Relaxed structures: P42/mnm MgF2(100) on Pm-3m SrMnO3(110)

3 cells of MgF2(100) on 1 of SrMnO3(110), with [01-1] along [1-10]; the film is strained by +2.2% and −4.6% in the plane and +2.1% along its normal. The learned potential PET-MAD placed the film on the substrate, for up to three pairs of terminations. DFT then relaxed up to 6 Å on each side of the interface, with the rest of the substrate held and the rest of the film rigid, and the same atoms of each slab alone.

The interface (48 F, 24 Mg, 18 Mn, 54 O and 18 Sr atoms), relaxed in r2SCAN+rVV10:
162
Lattice="5.358 0 0 0 7.5774 0 0 0 56" pbc="T T F"
O 4.061 3.787 6.598
O 4.062 7.577 6.597
Sr 2.812 1.896 7.564
Sr 2.813 5.684 7.562
Mn 5.282 0.001 7.838
O 0.251 1.893 7.764
Mn 5.282 3.79 7.838
O 0.25 5.68 7.762
O 1.516 3.788 8.884
O 1.517 7.576 8.882
O 4.161 -0.001 9.276
O 4.161 3.789 9.275
Mn 2.702 0 10.425
O 2.689 1.894 10.424
Mn 2.701 3.789 10.424
O 2.688 5.683 10.426
Sr 0.047 1.895 10.462
Sr 0.048 5.682 10.462
O 1.307 0 11.716
O 1.307 3.788 11.717
O 3.979 0.001 11.845
O 3.979 3.789 11.845
Mn 0 0 13.128
O 0 1.894 13.128
Sr 2.679 1.894 13.128
Mn 0 3.789 13.128
O 0 5.683 13.128
Sr 2.679 5.683 13.128
O 1.339 0 14.467
O 4.019 0 14.467
O 1.339 3.789 14.467
O 4.019 3.789 14.467
Mn 2.679 0 15.807
Sr 0 1.894 15.807
O 2.679 1.894 15.807
Mn 2.679 3.789 15.807
Sr 0 5.683 15.807
O 2.679 5.683 15.807
O 1.339 0 17.146
O 4.019 0 17.146
O 1.339 3.789 17.146
O 4.019 3.789 17.146
Mn 0 0 18.486
O 0 1.894 18.486
Sr 2.679 1.894 18.486
Mn 0 3.789 18.486
O 0 5.683 18.486
Sr 2.679 5.683 18.486
O 1.339 0 19.826
O 4.019 0 19.826
O 1.339 3.789 19.826
O 4.019 3.789 19.826
Mn 2.679 0 21.165
Sr 0 1.894 21.165
O 2.679 1.894 21.165
Mn 2.679 3.789 21.165
Sr 0 5.683 21.165
O 2.679 5.683 21.165
O 1.339 0 22.504
O 4.019 0 22.504
O 1.339 3.789 22.504
O 4.019 3.789 22.504
Mn 0 0 23.844
O 0 1.894 23.844
Sr 2.679 1.894 23.844
Mn 0 3.789 23.844
O 0 5.683 23.844
Sr 2.679 5.683 23.844
O 1.391 3.814 25.143
O 4.008 7.554 25.148
O 4.068 3.808 25.214
O 1.324 7.557 25.216
O 2.695 1.894 26.431
Mn 2.653 0.016 26.536
Sr 5.352 1.891 26.497
Mn 2.644 3.771 26.514
Sr 0 5.694 26.469
O 2.691 5.678 26.578
O 4.121 0.112 27.777
O 1.297 3.675 27.782
O 1.436 0.086 27.937
O 3.948 3.679 27.961
O 0.029 5.683 28.926
Sr 2.614 1.903 29.138
Sr 2.704 5.66 29.111
Mn 5.298 3.828 29.196
Mn 5.187 7.537 29.246
O 5.323 1.885 29.53
O 3.835 7.386 30.348
F 1.486 4.041 30.388
O 4.353 4.128 30.691
F 1.114 7.025 30.811
F 2.563 1.896 31.452
Mg 0.581 5.094 31.816
Mg 4.32 2.572 31.948
Mg 2.686 0.044 32.004
F 2.329 5.774 32.661
F 0.554 3.344 32.814
F 4.311 0.83 32.856
F 4.991 5.877 33.307
F 1.578 0.686 33.509
F 3.327 3.335 33.464
Mg 1.664 2.565 34.244
Mg 5.254 0.045 34.325
Mg 3.393 5.11 34.263
F 1.77 4.379 35.134
F 3.571 6.893 35.132
F 0.041 1.842 35.177
F 2.701 1.845 35.761
F 4.465 4.389 35.759
F 0.902 6.877 35.786
Mg 2.548 0.052 36.641
Mg 4.334 2.578 36.641
Mg 0.762 5.104 36.641
F 4.177 0.792 37.517
F 0.605 3.317 37.517
F 2.391 5.843 37.517
F 1.497 0.794 38.102
F 3.283 3.32 38.102
F 5.069 5.846 38.102
Mg 5.227 0.052 38.98
Mg 1.655 2.578 38.98
Mg 3.441 5.104 38.98
F 0.027 1.838 39.86
F 1.813 4.364 39.86
F 3.599 6.89 39.86
F 2.706 1.837 40.441
F 4.492 4.363 40.441
F 0.92 6.889 40.441
Mg 2.548 0.052 41.322
Mg 4.334 2.578 41.322
Mg 0.762 5.104 41.322
F 4.177 0.792 42.198
F 0.605 3.317 42.198
F 2.391 5.843 42.198
F 1.497 0.794 42.783
F 3.283 3.32 42.783
F 5.069 5.846 42.783
Mg 5.227 0.052 43.661
Mg 1.655 2.578 43.661
Mg 3.441 5.104 43.661
F 0.009 1.848 44.529
F 1.795 4.374 44.529
F 3.581 6.9 44.529
F 2.684 1.852 45.16
F 4.47 4.378 45.16
F 0.898 6.904 45.16
Mg 2.549 0.052 46.018
Mg 4.335 2.578 46.018
Mg 0.763 5.104 46.018
F 4.222 0.763 46.861
F 0.65 3.289 46.861
F 2.436 5.815 46.861
F 1.586 0.736 47.579
F 3.372 3.262 47.579
F 5.158 5.788 47.579
Mg 5.179 0.089 48.404
Mg 1.607 2.615 48.404
Mg 3.393 5.141 48.404
F 0.19 1.723 49.342
F 1.976 4.248 49.342
F 3.762 6.774 49.342

The strained slab of P42/mnm MgF2(100) alone (48 F and 24 Mg atoms), relaxed in r2SCAN+rVV10:
72
Lattice="5.358 0 0 0 7.5774 0 0 0 32" pbc="T T F"
F 3.018 1.694 6.824
F 4.804 4.219 6.823
F 1.232 6.746 6.824
Mg 2.656 0.055 7.746
Mg 4.443 2.581 7.746
Mg 0.871 5.107 7.746
F 4.422 0.701 8.572
F 0.85 3.226 8.571
F 2.636 5.753 8.571
F 1.703 0.729 9.29
F 3.489 3.255 9.29
F 5.275 5.781 9.29
Mg 0.03 0.017 10.127
Mg 1.816 2.543 10.127
Mg 3.602 5.069 10.127
F 0.166 1.815 10.99
F 1.952 4.341 10.99
F 3.738 6.867 10.99
F 2.845 1.816 11.624
F 4.631 4.341 11.624
F 1.058 6.867 11.625
Mg 2.706 0.019 12.49
Mg 4.492 2.545 12.49
Mg 0.92 5.071 12.49
F 4.335 0.759 13.366
F 0.763 3.285 13.366
F 2.549 5.81 13.366
F 1.655 0.761 13.951
F 3.441 3.287 13.951
F 5.227 5.813 13.951
Mg 0.026 0.02 14.829
Mg 1.812 2.546 14.829
Mg 3.599 5.071 14.829
F 0.185 1.805 15.709
F 1.971 4.331 15.709
F 3.757 6.857 15.709
F 2.864 1.804 16.29
F 4.65 4.33 16.29
F 1.078 6.856 16.29
Mg 2.706 0.019 17.171
Mg 4.492 2.545 17.171
Mg 0.92 5.071 17.171
F 4.335 0.759 18.047
F 0.763 3.285 18.047
F 2.549 5.81 18.047
F 1.655 0.761 18.632
F 3.441 3.287 18.632
F 5.227 5.813 18.632
Mg 0.026 0.02 19.51
Mg 1.812 2.546 19.51
Mg 3.599 5.071 19.51
F 0.167 1.816 20.378
F 1.953 4.341 20.378
F 3.739 6.867 20.378
F 2.842 1.819 21.009
F 4.628 4.345 21.009
F 1.056 6.871 21.009
Mg 2.707 0.02 21.867
Mg 4.493 2.545 21.867
Mg 0.921 5.071 21.867
F 4.38 0.731 22.709
F 0.808 3.256 22.709
F 2.594 5.782 22.709
F 1.743 0.703 23.428
F 3.53 3.229 23.428
F 5.316 5.755 23.428
Mg 5.337 0.056 24.253
Mg 1.765 2.582 24.253
Mg 3.551 5.108 24.253
F 0.348 1.69 25.191
F 2.134 4.216 25.191
F 3.92 6.742 25.191
